Relaxed surfaces of Cu3TiO4 (P2/m)

Miller indices refer to the conventional cell with roughly a = 5.5 Å, b = 3.0 Å, c = 6.0 Å, beta = 108.8°. A slab's termination, or an adsorbate's site, needn't be the most stable one. Unless it was free, the lattice is the bulk crystal's, which may come from another functional.

A (11-1) slab (18 Cu, 24 O and 6 Ti atoms), relaxed in r2SCAN with the first 16 atoms held:
48
Lattice="6.6806 0 0 0.8937 10.9971 0 0 0 20.9743" pbc="T T F"
O 3.915 0.149 9.841
O 1.022 5.647 9.841
O 2.208 3.073 9.953
O 5.995 8.571 9.953
Cu 1.894 1.162 10.487
Cu 5.234 1.162 10.487
Ti 0.447 3.912 10.487
Cu 3.787 3.912 10.487
Cu 2.34 6.661 10.487
Cu 5.681 6.661 10.487
Cu 0.894 9.41 10.487
Ti 4.234 9.41 10.487
O 5.366 4.75 11.021
O 2.473 10.249 11.021
O 6.553 2.176 11.133
O 3.659 7.675 11.133
O 2.124 4.714 7.446
O 5.911 10.212 7.446
O 3.661 1.9 7.466
O 0.768 7.399 7.466
Cu 1.88 2.754 7.901
Cu 5.667 8.253 7.901
Ti 3.523 0.149 8.037
Cu 3.724 5.474 8.031
Ti 0.63 5.647 8.037
Cu 7.511 10.972 8.031
Cu 5.087 2.84 8.113
Cu 2.193 8.339 8.113
O 1.546 0.807 8.383
O 5.334 6.306 8.383
O 6.641 3.709 8.539
O 3.748 9.208 8.539
O 0.933 4.114 12.435
O 4.72 9.613 12.436
O 2.241 1.517 12.591
O 6.028 7.016 12.591
Ti 0.264 2.176 12.937
Cu 3.85 2.35 12.943
Cu 2.488 4.983 12.862
Ti 4.051 7.674 12.937
Cu 0.957 7.848 12.943
Cu 6.275 10.481 12.862
Cu 5.695 5.069 13.073
Cu 2.801 10.567 13.073
O 0.126 0.424 13.508
O 5.45 3.109 13.528
O 3.913 5.923 13.508
O 2.557 8.608 13.528

A (11-1) slab with OH added as an adsorbate (18 Cu, 1 H, 25 O and 6 Ti atoms, net moment 0.9 μB), relaxed in r2SCAN with the first 28 atoms held:
50
Lattice="6.6806 0 0 0.8937 10.9971 0 0 0 20.9743" pbc="T T F"
O 3.661 1.9 6.216
O 2.124 4.714 6.196
O 0.768 7.399 6.216
O 5.911 10.212 6.196
Cu 1.88 2.754 6.651
Cu 5.667 8.253 6.651
Ti 3.523 0.149 6.787
Cu 3.724 5.474 6.781
Ti 0.63 5.647 6.787
Cu 7.511 10.972 6.781
Cu 5.087 2.84 6.863
Cu 2.193 8.339 6.863
O 1.546 0.807 7.133
O 5.334 6.306 7.133
O 6.641 3.709 7.289
O 3.748 9.208 7.289
O 3.915 0.149 8.591
O 1.022 5.647 8.591
O 2.208 3.073 8.703
O 5.995 8.571 8.703
Cu 1.894 1.162 9.237
Cu 5.234 1.162 9.237
Ti 0.447 3.912 9.237
Cu 3.787 3.912 9.237
Cu 2.34 6.661 9.237
Cu 5.681 6.661 9.237
Cu 0.894 9.41 9.237
Ti 4.234 9.41 9.237
O 5.383 4.751 9.546
O 2.517 10.189 9.547
O 6.665 2.12 9.801
O 3.737 7.604 9.796
O 2.302 1.389 11.145
O 0.85 4.237 11.115
O 4.691 9.585 11.174
O 6.029 6.988 11.316
Cu 3.873 2.256 11.483
Cu 6.287 10.428 11.512
Cu 2.439 4.999 11.586
Ti 4.063 7.592 11.622
Cu 0.968 7.798 11.63
Cu 5.711 5 11.73
Cu 2.816 10.498 11.705
Ti 0.364 2.182 11.886
O 0.158 0.348 12.117
O 5.401 3.048 12.097
O 3.947 5.833 12.169
O 2.568 8.537 12.193
O 1.251 2.734 13.405
H 1.84 2.164 13.907

A (11-1) slab with OH added as an adsorbate (18 Cu, 1 H, 25 O and 6 Ti atoms, net moment 1 μB), relaxed in r2SCAN with the first 28 atoms held:
50
Lattice="6.6806 0 0 0.8937 10.9971 0 0 0 20.9743" pbc="T T F"
O 3.661 1.9 6.216
O 2.124 4.714 6.196
O 0.768 7.399 6.216
O 5.911 10.212 6.196
Cu 1.88 2.754 6.651
Cu 5.667 8.253 6.651
Ti 3.523 0.149 6.787
Cu 3.724 5.474 6.781
Ti 0.63 5.647 6.787
Cu 7.511 10.972 6.781
Cu 5.087 2.84 6.863
Cu 2.193 8.339 6.863
O 1.546 0.807 7.133
O 5.334 6.306 7.133
O 6.641 3.709 7.289
O 3.748 9.208 7.289
O 3.915 0.149 8.591
O 1.022 5.647 8.591
O 2.208 3.073 8.703
O 5.995 8.571 8.703
Cu 1.894 1.162 9.237
Cu 5.234 1.162 9.237
Ti 0.447 3.912 9.237
Cu 3.787 3.912 9.237
Cu 2.34 6.661 9.237
Cu 5.681 6.661 9.237
Cu 0.894 9.41 9.237
Ti 4.234 9.41 9.237
O 5.376 4.766 9.527
O 3.745 7.587 9.749
O 2.492 10.217 9.735
O 6.601 2.193 9.775
O 2.229 1.726 11.096
O 0.867 4.277 11.12
O 4.789 9.397 11.103
O 6.077 6.884 11.295
Cu 3.841 2.469 11.468
Cu 6.145 10.516 11.484
Cu 2.471 5.024 11.58
Ti 4.154 7.557 11.559
Cu 5.741 4.977 11.731
Cu 1.045 7.545 11.657
Cu 2.015 10.039 11.708
Ti 0.501 2.275 11.87
O 6.667 0.472 12.048
O 5.437 3.097 12.1
O 4.003 5.802 12.168
O 2.599 8.327 12.24
O 1.227 2.711 13.503
H 0.721 3.14 14.197

A (11-1) slab with OH added as an adsorbate (18 Cu, 1 H, 25 O and 6 Ti atoms, net moment 1 μB), relaxed in r2SCAN with the first 28 atoms held:
50
Lattice="6.6806 0 0 0.8937 10.9971 0 0 0 20.9743" pbc="T T F"
O 3.661 1.9 6.216
O 2.124 4.714 6.196
O 0.768 7.399 6.216
O 5.911 10.212 6.196
Cu 1.88 2.754 6.651
Cu 5.667 8.253 6.651
Ti 3.523 0.149 6.787
Cu 3.724 5.474 6.781
Ti 0.63 5.647 6.787
Cu 7.511 10.972 6.781
Cu 5.087 2.84 6.863
Cu 2.193 8.339 6.863
O 1.546 0.807 7.133
O 5.334 6.306 7.133
O 6.641 3.709 7.289
O 3.748 9.208 7.289
O 3.915 0.149 8.591
O 1.022 5.647 8.591
O 2.208 3.073 8.703
O 5.995 8.571 8.703
Cu 1.894 1.162 9.237
Cu 5.234 1.162 9.237
Ti 0.447 3.912 9.237
Cu 3.787 3.912 9.237
Cu 2.34 6.661 9.237
Cu 5.681 6.661 9.237
Cu 0.894 9.41 9.237
Ti 4.234 9.41 9.237
O 5.389 4.699 9.553
O 2.521 10.27 9.689
O 3.709 7.614 9.772
O 6.734 2.072 9.928
O 0.834 4.326 11.085
O 4.823 9.366 11.128
O 6.04 6.897 11.234
Cu 2.461 5.032 11.599
Cu 1.007 7.543 11.627
Ti 4.11 7.599 11.577
Cu 6.108 10.589 11.598
O 3.911 1.008 11.735
H 3.045 0.583 11.831
Cu 5.733 5.062 11.789
Ti 0.308 2.35 11.884
Cu 1.793 9.95 11.97
O 6.682 0.527 12.174
O 3.978 5.83 12.216
O 2.551 8.294 12.286
Cu 3.662 2.795 12.392
O 5.466 3.264 12.464
O 1.885 2.513 12.679

A (11-1) slab (18 Cu, 24 O and 6 Ti atoms), relaxed in r2SCAN with the first 28 atoms held:
48
Lattice="6.6806 0 0 0.8937 10.9971 0 0 0 20.9743" pbc="T T F"
O 3.661 1.9 6.216
O 2.124 4.714 6.196
O 0.768 7.399 6.216
O 5.911 10.212 6.196
Cu 1.88 2.754 6.651
Cu 5.667 8.253 6.651
Ti 3.523 0.149 6.787
Cu 3.724 5.474 6.781
Ti 0.63 5.647 6.787
Cu 7.511 10.972 6.781
Cu 5.087 2.84 6.863
Cu 2.193 8.339 6.863
O 1.546 0.807 7.133
O 5.334 6.306 7.133
O 6.641 3.709 7.289
O 3.748 9.208 7.289
O 3.915 0.149 8.591
O 1.022 5.647 8.591
O 2.208 3.073 8.703
O 5.995 8.571 8.703
Cu 1.894 1.162 9.237
Cu 5.234 1.162 9.237
Ti 0.447 3.912 9.237
Cu 3.787 3.912 9.237
Cu 2.34 6.661 9.237
Cu 5.681 6.661 9.237
Cu 0.894 9.41 9.237
Ti 4.234 9.41 9.237
O 5.408 4.723 9.578
O 2.515 10.221 9.578
O 6.626 2.108 9.803
O 3.732 7.607 9.803
O 0.884 4.084 11.198
O 4.672 9.581 11.197
O 2.241 1.467 11.314
O 6.028 6.965 11.312
Ti 0.27 2.078 11.624
Cu 3.859 2.278 11.636
Cu 2.48 4.914 11.56
Ti 4.058 7.576 11.624
Cu 0.966 7.776 11.636
Cu 6.267 10.411 11.559
Cu 5.715 4.979 11.753
Cu 2.821 10.478 11.755
O 0.154 0.315 12.172
O 5.458 3.012 12.213
O 3.943 5.812 12.173
O 2.564 8.51 12.213

A (11-1) slab (18 Cu, 24 O and 6 Ti atoms), relaxed in HSE06+D4 with the first 28 atoms held:
48
Lattice="6.6806 0 0 0.8937 10.9971 0 0 0 20.9743" pbc="T T F"
O 3.661 1.9 6.216
O 2.124 4.714 6.196
O 0.768 7.399 6.216
O 5.911 10.212 6.196
Cu 1.88 2.754 6.651
Cu 5.667 8.253 6.651
Ti 3.523 0.149 6.787
Cu 3.724 5.474 6.781
Ti 0.63 5.647 6.787
Cu 7.511 10.972 6.781
Cu 5.087 2.84 6.863
Cu 2.193 8.339 6.863
O 1.546 0.807 7.133
O 5.334 6.306 7.133
O 6.641 3.709 7.289
O 3.748 9.208 7.289
O 3.915 0.149 8.591
O 1.022 5.647 8.591
O 2.208 3.073 8.703
O 5.995 8.571 8.703
Cu 1.894 1.162 9.237
Cu 5.234 1.162 9.237
Ti 0.447 3.912 9.237
Cu 3.787 3.912 9.237
Cu 2.34 6.661 9.237
Cu 5.681 6.661 9.237
Cu 0.894 9.41 9.237
Ti 4.234 9.41 9.237
O 5.426 4.726 9.578
O 2.532 10.224 9.578
O 6.62 2.123 9.816
O 3.726 7.622 9.816
O 0.868 4.083 11.171
O 4.655 9.581 11.172
O 2.213 1.453 11.311
O 6 6.952 11.311
Ti 0.265 2.097 11.619
Cu 2.429 4.947 11.62
Ti 4.052 7.595 11.619
Cu 6.216 10.445 11.62
Cu 3.845 2.256 11.691
Cu 5.684 4.99 11.737
Cu 0.952 7.754 11.691
Cu 2.791 10.489 11.737
O 0.135 0.354 12.173
O 5.47 3.024 12.211
O 3.922 5.853 12.173
O 2.576 8.523 12.211

A (11-1) slab with OH added as an adsorbate (18 Cu, 1 H, 25 O and 6 Ti atoms, net moment 1 μB), relaxed in HSE06+D4 with the first 28 atoms held:
50
Lattice="6.6806 0 0 0.8937 10.9971 0 0 0 20.9743" pbc="T T F"
O 3.661 1.9 6.216
O 2.124 4.714 6.196
O 0.768 7.399 6.216
O 5.911 10.212 6.196
Cu 1.88 2.754 6.651
Cu 5.667 8.253 6.651
Ti 3.523 0.149 6.787
Cu 3.724 5.474 6.781
Ti 0.63 5.647 6.787
Cu 7.511 10.972 6.781
Cu 5.087 2.84 6.863
Cu 2.193 8.339 6.863
O 1.546 0.807 7.133
O 5.334 6.306 7.133
O 6.641 3.709 7.289
O 3.748 9.208 7.289
O 3.915 0.149 8.591
O 1.022 5.647 8.591
O 2.208 3.073 8.703
O 5.995 8.571 8.703
Cu 1.894 1.162 9.237
Cu 5.234 1.162 9.237
Ti 0.447 3.912 9.237
Cu 3.787 3.912 9.237
Cu 2.34 6.661 9.237
Cu 5.681 6.661 9.237
Cu 0.894 9.41 9.237
Ti 4.234 9.41 9.237
O 5.368 4.768 9.549
O 2.535 10.194 9.554
O 6.6 2.205 9.825
O 3.724 7.626 9.82
O 2.249 1.425 11.132
O 0.827 4.25 11.088
O 4.671 9.607 11.159
O 5.984 6.997 11.318
Cu 3.798 2.35 11.453
Ti 4.041 7.641 11.629
Cu 6.225 10.497 11.591
Cu 2.365 5.067 11.664
Cu 5.656 5.054 11.721
Cu 0.936 7.807 11.69
Cu 2.776 10.53 11.687
Ti 0.318 2.242 11.843
O 0.12 0.442 12.135
O 5.336 3.107 12.072
O 3.894 5.918 12.201
O 2.56 8.592 12.193
O 1.213 2.841 13.345
H 1.398 2.235 14.063

A (11-1) slab (36 Cu, 48 O and 12 Ti atoms), relaxed in RPBE with the first 32 atoms held:
96
Lattice="11.9549 0 0 -0.0633 12.9629 0 0 0 21.2354" pbc="T T F"
O 9.545 1.48 9.904
O 9.514 7.962 9.904
O 3.535 4.689 9.961
O 3.503 11.17 9.961
O 3.371 1.823 10.069
O 9.339 5.049 10.064
O 3.339 8.304 10.069
O 9.307 11.531 10.064
Cu 2.226 0.224 10.588
Cu 5.197 1.827 10.618
Cu 11.175 1.827 10.618
Cu 8.169 3.43 10.648
Ti 2.032 3.463 10.576
Cu 5.182 5.068 10.618
Cu 11.159 5.068 10.618
Cu 2.195 6.705 10.588
Cu 5.166 8.308 10.618
Cu 11.143 8.308 10.618
Ti 2 9.944 10.576
Cu 8.137 9.912 10.648
Cu 5.15 11.549 10.618
Cu 11.127 11.549 10.618
Ti 8.363 0.191 10.66
Ti 8.332 6.672 10.66
O 7.024 1.831 11.166
O 1.025 5.086 11.172
O 6.992 8.313 11.166
O 0.993 11.568 11.172
O 0.85 2.174 11.332
O 6.828 5.446 11.274
O 0.818 8.655 11.332
O 6.797 11.928 11.274
O 10.149 2.895 7.309
O 4.236 6.098 7.326
O 10.117 9.376 7.309
O 4.205 12.579 7.326
O 4.212 3.161 7.61
O 10.246 6.392 7.585
O 4.18 9.642 7.61
O 10.215 12.873 7.585
Ti 9.244 1.391 8.05
Cu 9.256 4.578 8.047
Cu 5.931 6.449 8.002
Ti 9.212 7.872 8.05
Cu 9.224 11.059 8.047
Cu 5.899 12.93 8.002
Cu 0.132 0.018 8.106
Cu 3.388 1.329 8.14
Cu 11.838 3.19 8.06
Ti 3.303 4.706 8.134
Cu 0.101 6.499 8.106
Cu 3.357 7.81 8.14
Cu 11.806 9.671 8.06
Ti 3.272 11.187 8.134
Cu 6.038 3.279 8.159
Cu 6.006 9.761 8.159
O 7.686 0.381 8.513
O 1.907 6.446 8.543
O 7.654 6.862 8.513
O 1.875 12.927 8.543
O 7.846 3.271 8.606
O 7.814 9.753 8.606
O 1.588 3.587 8.726
O 1.556 10.069 8.726
O 8.807 0.067 12.509
O 8.776 6.548 12.509
O 2.549 0.383 12.629
O 2.518 6.864 12.629
O 2.709 3.273 12.722
O 8.457 3.69 12.692
O 2.677 9.754 12.722
O 8.425 10.171 12.692
Cu 4.357 0.375 13.077
Cu 7.006 2.325 13.095
Cu 10.262 3.636 13.129
Ti 7.06 5.43 13.101
Cu 4.325 6.856 13.077
Cu 6.975 8.807 13.095
Cu 10.231 10.118 13.129
Ti 7.028 11.911 13.101
Cu 10.512 0.464 13.175
Ti 1.151 2.263 13.186
Cu 4.432 3.687 13.233
Cu 1.107 5.558 13.188
Cu 10.48 6.946 13.175
Ti 1.119 8.744 13.186
Cu 4.401 10.168 13.233
Cu 1.076 12.039 13.188
O 6.183 0.493 13.626
O 6.151 6.975 13.626
O 0.117 3.744 13.651
O 0.085 10.225 13.651
O 0.246 0.759 13.926
O 6.127 4.037 13.91
O 0.214 7.241 13.926
O 6.095 10.519 13.91

A (11-1) slab (36 Cu, 48 O and 12 Ti atoms), relaxed in RPBE with the first 56 atoms held:
96
Lattice="11.9549 0 0 -0.0633 12.9629 0 0 0 21.2354" pbc="T T F"
O 10.149 2.895 6.059
O 4.236 6.098 6.076
O 10.117 9.376 6.059
O 4.205 12.579 6.076
O 10.246 6.392 6.335
O 10.215 12.873 6.335
O 4.212 3.161 6.36
O 4.18 9.642 6.36
Ti 9.244 1.391 6.8
Cu 11.838 3.19 6.81
Cu 9.256 4.578 6.797
Cu 5.931 6.449 6.752
Ti 9.212 7.872 6.8
Cu 11.806 9.671 6.81
Cu 9.224 11.059 6.797
Cu 5.899 12.93 6.752
Cu 0.132 0.018 6.856
Cu 3.388 1.329 6.89
Cu 6.038 3.279 6.909
Ti 3.303 4.706 6.884
Cu 0.101 6.499 6.856
Cu 3.357 7.81 6.89
Cu 6.006 9.761 6.909
Ti 3.272 11.187 6.884
O 7.686 0.381 7.263
O 1.907 6.446 7.293
O 7.654 6.862 7.263
O 1.875 12.927 7.293
O 7.846 3.271 7.356
O 7.814 9.753 7.356
O 1.588 3.587 7.476
O 1.556 10.069 7.476
O 9.545 1.48 8.654
O 3.535 4.689 8.711
O 9.514 7.962 8.654
O 3.503 11.17 8.711
O 3.371 1.823 8.819
O 9.339 5.049 8.814
O 3.339 8.304 8.819
O 9.307 11.531 8.814
Cu 2.226 0.224 9.338
Ti 2.032 3.463 9.326
Cu 2.195 6.705 9.338
Ti 2 9.944 9.326
Ti 8.363 0.191 9.41
Cu 5.197 1.827 9.368
Cu 11.175 1.827 9.368
Cu 8.169 3.43 9.398
Cu 5.182 5.068 9.368
Cu 11.159 5.068 9.368
Ti 8.332 6.672 9.41
Cu 5.166 8.308 9.368
Cu 11.143 8.308 9.368
Cu 8.137 9.912 9.398
Cu 5.15 11.549 9.368
Cu 11.127 11.549 9.368
O 7.052 1.771 9.783
O 1.03 5.029 9.818
O 7.02 8.253 9.783
O 0.999 11.51 9.818
O 6.839 5.471 9.913
O 6.808 11.953 9.913
O 0.847 2.141 10.031
O 0.815 8.622 10.031
O 8.764 0.018 11.288
O 8.732 6.5 11.288
O 2.522 0.346 11.364
O 8.438 3.656 11.401
O 2.49 6.828 11.364
O 8.406 10.137 11.401
O 2.678 3.248 11.458
O 2.646 9.729 11.458
Cu 4.335 0.344 11.779
Cu 6.991 2.288 11.76
Cu 10.25 3.603 11.832
Ti 7.035 5.406 11.768
Cu 4.303 6.825 11.779
Cu 6.959 8.769 11.759
Cu 10.218 10.084 11.832
Ti 7.004 11.887 11.768
Cu 10.488 0.394 11.899
Ti 1.128 2.202 11.889
Cu 4.418 3.644 11.919
Cu 1.11 5.489 11.909
Cu 10.457 6.876 11.899
Ti 1.096 8.684 11.889
Cu 4.387 10.125 11.919
Cu 1.078 11.971 11.909
O 6.157 0.461 12.303
O 6.126 6.943 12.303
O 0.102 3.691 12.358
O 0.071 10.172 12.358
O 0.226 0.69 12.624
O 6.115 3.99 12.573
O 0.194 7.172 12.624
O 6.084 10.472 12.573

A (11-1) slab with N added as an adsorbate (36 Cu, 1 N, 48 O and 12 Ti atoms, net moment 0.3 μB), relaxed in RPBE with the first 56 atoms held:
97
Lattice="11.9549 0 0 -0.0633 12.9629 0 0 0 21.2354" pbc="T T F"
O 10.149 2.895 6.059
O 4.236 6.098 6.076
O 10.117 9.376 6.059
O 4.205 12.579 6.076
O 10.246 6.392 6.335
O 10.215 12.873 6.335
O 4.212 3.161 6.36
O 4.18 9.642 6.36
Ti 9.244 1.391 6.8
Cu 11.838 3.19 6.81
Cu 9.256 4.578 6.797
Cu 5.931 6.449 6.752
Ti 9.212 7.872 6.8
Cu 11.806 9.671 6.81
Cu 9.224 11.059 6.797
Cu 5.899 12.93 6.752
Cu 0.132 0.018 6.856
Cu 3.388 1.329 6.89
Cu 6.038 3.279 6.909
Ti 3.303 4.706 6.884
Cu 0.101 6.499 6.856
Cu 3.357 7.81 6.89
Cu 6.006 9.761 6.909
Ti 3.272 11.187 6.884
O 7.686 0.381 7.263
O 1.907 6.446 7.293
O 7.654 6.862 7.263
O 1.875 12.927 7.293
O 7.846 3.271 7.356
O 7.814 9.753 7.356
O 1.588 3.587 7.476
O 1.556 10.069 7.476
O 9.545 1.48 8.654
O 3.535 4.689 8.711
O 9.514 7.962 8.654
O 3.503 11.17 8.711
O 3.371 1.823 8.819
O 9.339 5.049 8.814
O 3.339 8.304 8.819
O 9.307 11.531 8.814
Cu 2.226 0.224 9.338
Ti 2.032 3.463 9.326
Cu 2.195 6.705 9.338
Ti 2 9.944 9.326
Ti 8.363 0.191 9.41
Cu 5.197 1.827 9.368
Cu 11.175 1.827 9.368
Cu 8.169 3.43 9.398
Cu 5.182 5.068 9.368
Cu 11.159 5.068 9.368
Ti 8.332 6.672 9.41
Cu 5.166 8.308 9.368
Cu 11.143 8.308 9.368
Cu 8.137 9.912 9.398
Cu 5.15 11.549 9.368
Cu 11.127 11.549 9.368
O 6.991 8.237 9.672
O 1.031 5.041 9.773
O 0.999 11.519 9.848
O 7.08 1.851 9.885
O 6.831 11.927 9.938
O 6.942 5.283 10.038
O 0.835 8.58 10.003
O 0.788 2.212 10.117
O 8.807 6.972 11.187
O 2.692 9.661 11.341
O 8.75 12.942 11.284
O 2.468 0.417 11.397
O 2.623 3.401 11.419
O 2.656 6.775 11.377
O 8.576 10.038 11.399
Cu 4.257 0.245 11.824
Cu 4.476 6.832 11.823
Cu 7.418 8.461 11.846
Cu 4.466 9.519 11.791
Cu 10.383 10.012 11.839
Ti 7.245 11.75 11.842
Cu 10.513 0.334 11.947
Cu 6.348 1.945 11.859
Cu 4.365 3.636 11.853
Cu 10.563 6.945 11.868
Ti 1.16 8.597 11.858
Cu 1.042 11.981 11.909
Ti 1.129 2.191 11.954
Ti 7.167 5.258 11.982
Cu 1.425 5.357 12.02
N 6.201 9.965 12.243
O 6.068 0.095 12.33
O 6.1 3.78 12.397
O 6.279 6.881 12.449
O 0.211 10.108 12.408
O 0.305 3.733 12.602
Cu 10.478 4.215 12.569
O 8.717 4.629 12.589
O 0.347 7.04 12.556
O 0.207 0.724 12.696
O 6.593 10.581 13.353

A (11-1) slab with N added as an adsorbate (36 Cu, 1 N, 48 O and 12 Ti atoms, net moment 0.9 μB), relaxed in RPBE with the first 56 atoms held:
97
Lattice="11.9549 0 0 -0.0633 12.9629 0 0 0 21.2354" pbc="T T F"
O 10.149 2.895 6.059
O 4.236 6.098 6.076
O 10.117 9.376 6.059
O 4.205 12.579 6.076
O 10.246 6.392 6.335
O 10.215 12.873 6.335
O 4.212 3.161 6.36
O 4.18 9.642 6.36
Ti 9.244 1.391 6.8
Cu 11.838 3.19 6.81
Cu 9.256 4.578 6.797
Cu 5.931 6.449 6.752
Ti 9.212 7.872 6.8
Cu 11.806 9.671 6.81
Cu 9.224 11.059 6.797
Cu 5.899 12.93 6.752
Cu 0.132 0.018 6.856
Cu 3.388 1.329 6.89
Cu 6.038 3.279 6.909
Ti 3.303 4.706 6.884
Cu 0.101 6.499 6.856
Cu 3.357 7.81 6.89
Cu 6.006 9.761 6.909
Ti 3.272 11.187 6.884
O 7.686 0.381 7.263
O 1.907 6.446 7.293
O 7.654 6.862 7.263
O 1.875 12.927 7.293
O 7.846 3.271 7.356
O 7.814 9.753 7.356
O 1.588 3.587 7.476
O 1.556 10.069 7.476
O 9.545 1.48 8.654
O 3.535 4.689 8.711
O 9.514 7.962 8.654
O 3.503 11.17 8.711
O 3.371 1.823 8.819
O 9.339 5.049 8.814
O 3.339 8.304 8.819
O 9.307 11.531 8.814
Cu 2.226 0.224 9.338
Ti 2.032 3.463 9.326
Cu 2.195 6.705 9.338
Ti 2 9.944 9.326
Ti 8.363 0.191 9.41
Cu 5.197 1.827 9.368
Cu 11.175 1.827 9.368
Cu 8.169 3.43 9.398
Cu 5.182 5.068 9.368
Cu 11.159 5.068 9.368
Ti 8.332 6.672 9.41
Cu 5.166 8.308 9.368
Cu 11.143 8.308 9.368
Cu 8.137 9.912 9.398
Cu 5.15 11.549 9.368
Cu 11.127 11.549 9.368
O 0.986 11.515 9.73
O 7.036 1.795 9.826
O 7.033 8.245 9.799
O 1.074 5.064 9.901
O 6.809 11.951 9.905
O 0.888 2.053 9.996
O 6.796 5.494 10.051
O 0.906 8.493 10.064
O 8.738 0.013 11.273
O 8.801 6.474 11.267
O 2.631 10.062 11.349
O 8.508 3.625 11.37
O 8.517 10.151 11.404
O 2.618 0.315 11.459
O 2.634 3.231 11.457
Cu 4.43 0.329 11.824
Cu 7.056 2.313 11.81
Cu 10.538 6.689 11.771
Ti 7.014 11.898 11.764
Cu 10.441 12.93 11.787
Ti 1.012 1.664 11.866
Cu 10.23 3.212 11.919
Ti 7.205 5.452 11.872
Cu 7.214 8.76 11.876
Cu 10.338 10.061 11.875
Cu 4.412 10.262 11.878
Ti 1.234 8.528 11.973
Cu 1.412 11.586 11.987
Cu 1.653 5.707 12.119
N 2.864 4.301 12.245
O 6.226 0.491 12.346
O 0.241 7.006 12.435
Cu 4.602 7.226 12.419
O 2.785 7.448 12.36
O 0.241 0.078 12.488
O 6.448 7.043 12.532
O 0.181 9.975 12.508
O 6.136 10.461 12.545
O 11.925 2.889 12.596
Cu 4.641 4.341 12.655
O 6.445 4.065 12.863

A (11-1) slab with N added as an adsorbate (36 Cu, 1 N, 48 O and 12 Ti atoms, net moment 1 μB), relaxed in RPBE with the first 56 atoms held:
97
Lattice="11.9549 0 0 -0.0633 12.9629 0 0 0 21.2354" pbc="T T F"
O 10.149 2.895 6.059
O 4.236 6.098 6.076
O 10.117 9.376 6.059
O 4.205 12.579 6.076
O 10.246 6.392 6.335
O 10.215 12.873 6.335
O 4.212 3.161 6.36
O 4.18 9.642 6.36
Ti 9.244 1.391 6.8
Cu 11.838 3.19 6.81
Cu 9.256 4.578 6.797
Cu 5.931 6.449 6.752
Ti 9.212 7.872 6.8
Cu 11.806 9.671 6.81
Cu 9.224 11.059 6.797
Cu 5.899 12.93 6.752
Cu 0.132 0.018 6.856
Cu 3.388 1.329 6.89
Cu 6.038 3.279 6.909
Ti 3.303 4.706 6.884
Cu 0.101 6.499 6.856
Cu 3.357 7.81 6.89
Cu 6.006 9.761 6.909
Ti 3.272 11.187 6.884
O 7.686 0.381 7.263
O 1.907 6.446 7.293
O 7.654 6.862 7.263
O 1.875 12.927 7.293
O 7.846 3.271 7.356
O 7.814 9.753 7.356
O 1.588 3.587 7.476
O 1.556 10.069 7.476
O 9.545 1.48 8.654
O 3.535 4.689 8.711
O 9.514 7.962 8.654
O 3.503 11.17 8.711
O 3.371 1.823 8.819
O 9.339 5.049 8.814
O 3.339 8.304 8.819
O 9.307 11.531 8.814
Cu 2.226 0.224 9.338
Ti 2.032 3.463 9.326
Cu 2.195 6.705 9.338
Ti 2 9.944 9.326
Ti 8.363 0.191 9.41
Cu 5.197 1.827 9.368
Cu 11.175 1.827 9.368
Cu 8.169 3.43 9.398
Cu 5.182 5.068 9.368
Cu 11.159 5.068 9.368
Ti 8.332 6.672 9.41
Cu 5.166 8.308 9.368
Cu 11.143 8.308 9.368
Cu 8.137 9.912 9.398
Cu 5.15 11.549 9.368
Cu 11.127 11.549 9.368
O 7.051 1.761 9.789
O 1.039 5.016 9.82
O 7.034 8.252 9.79
O 0.997 11.499 9.76
O 6.825 5.466 9.908
O 6.816 11.928 9.923
O 0.873 2.112 10.052
O 0.828 8.617 10.13
O 8.69 6.432 11.27
O 2.721 6.987 11.269
O 8.732 12.953 11.271
O 2.652 0.319 11.362
O 8.366 3.658 11.413
O 8.507 10.133 11.42
O 2.66 9.994 11.479
O 2.539 3.417 11.686
Cu 10.466 6.21 11.705
Cu 10.577 0.051 11.818
Cu 4.451 0.332 11.778
Cu 6.965 2.26 11.777
Ti 7.017 5.358 11.761
Cu 4.504 6.946 11.761
Cu 7.121 8.735 11.823
Ti 7.068 11.853 11.771
Ti 1.112 1.967 11.936
Cu 10.114 3.409 11.945
Cu 10.324 10.121 11.912
Cu 4.45 10.23 11.944
Ti 1.339 8.654 11.987
Cu 1.408 11.731 11.996
Cu 4.339 3.681 12.068
Cu 2.039 5.346 12.184
O 6.246 0.436 12.344
O 6.266 6.963 12.376
O 0.336 0.294 12.498
O 11.808 3.047 12.536
O -0.003 7.075 12.452
O 0.169 9.978 12.523
O 6.079 3.966 12.598
O 6.171 10.432 12.588
N 1.163 6.825 13.04
